Relaxed surfaces of Mg2Pd3O8 (C2/m)

Miller indices refer to the conventional cell with roughly a = 9.9 Å, b = 6.0 Å, c = 5.1 Å, beta = 111.6°. A slab's termination, or an adsorbate's site, needn't be the most stable one. Unless it was free, the lattice is the bulk crystal's, which may come from another functional.

A (100) slab (6 Mg, 24 O and 9 Pd atoms), relaxed in r2SCAN+rVV10:
39
Lattice="5.1577 0 0 0 5.9128 0 0 0 27.7843" pbc="T T F"
O 1.542 1.313 7.922
O 1.542 4.6 7.922
O 4.358 2.956 7.962
O 4.173 0 8.062
Mg 2.456 2.956 8.354
Pd 5.093 1.48 9.037
Pd 5.093 4.432 9.037
Pd 2.465 0 9.051
O 0.936 2.956 9.93
O 0.766 0 10.107
O 3.398 1.43 10.204
O 3.398 4.483 10.204
Mg 2.419 2.956 11.213
Mg 3.581 0 11.817
O 2.582 1.587 12.741
O 2.582 4.326 12.741
O 0.142 0 12.845
O 0.066 2.956 12.856
Pd 0.937 1.457 13.892
Pd 3.516 2.956 13.892
Pd 0.937 4.456 13.892
O 1.732 0 14.94
O 1.808 2.956 14.928
O 4.45 1.587 15.043
O 4.45 4.326 15.043
Mg 3.451 0 15.967
Mg 4.613 2.956 16.572
O 3.634 1.43 17.581
O 3.634 4.483 17.581
O 1.108 0 17.677
O 0.938 2.956 17.855
Pd 4.567 0 18.733
Pd 1.939 1.48 18.747
Pd 1.939 4.432 18.747
Mg 4.576 2.956 19.43
O 2.859 0 19.722
O 2.674 2.956 19.823
O 0.332 1.313 19.863
O 0.332 4.6 19.863
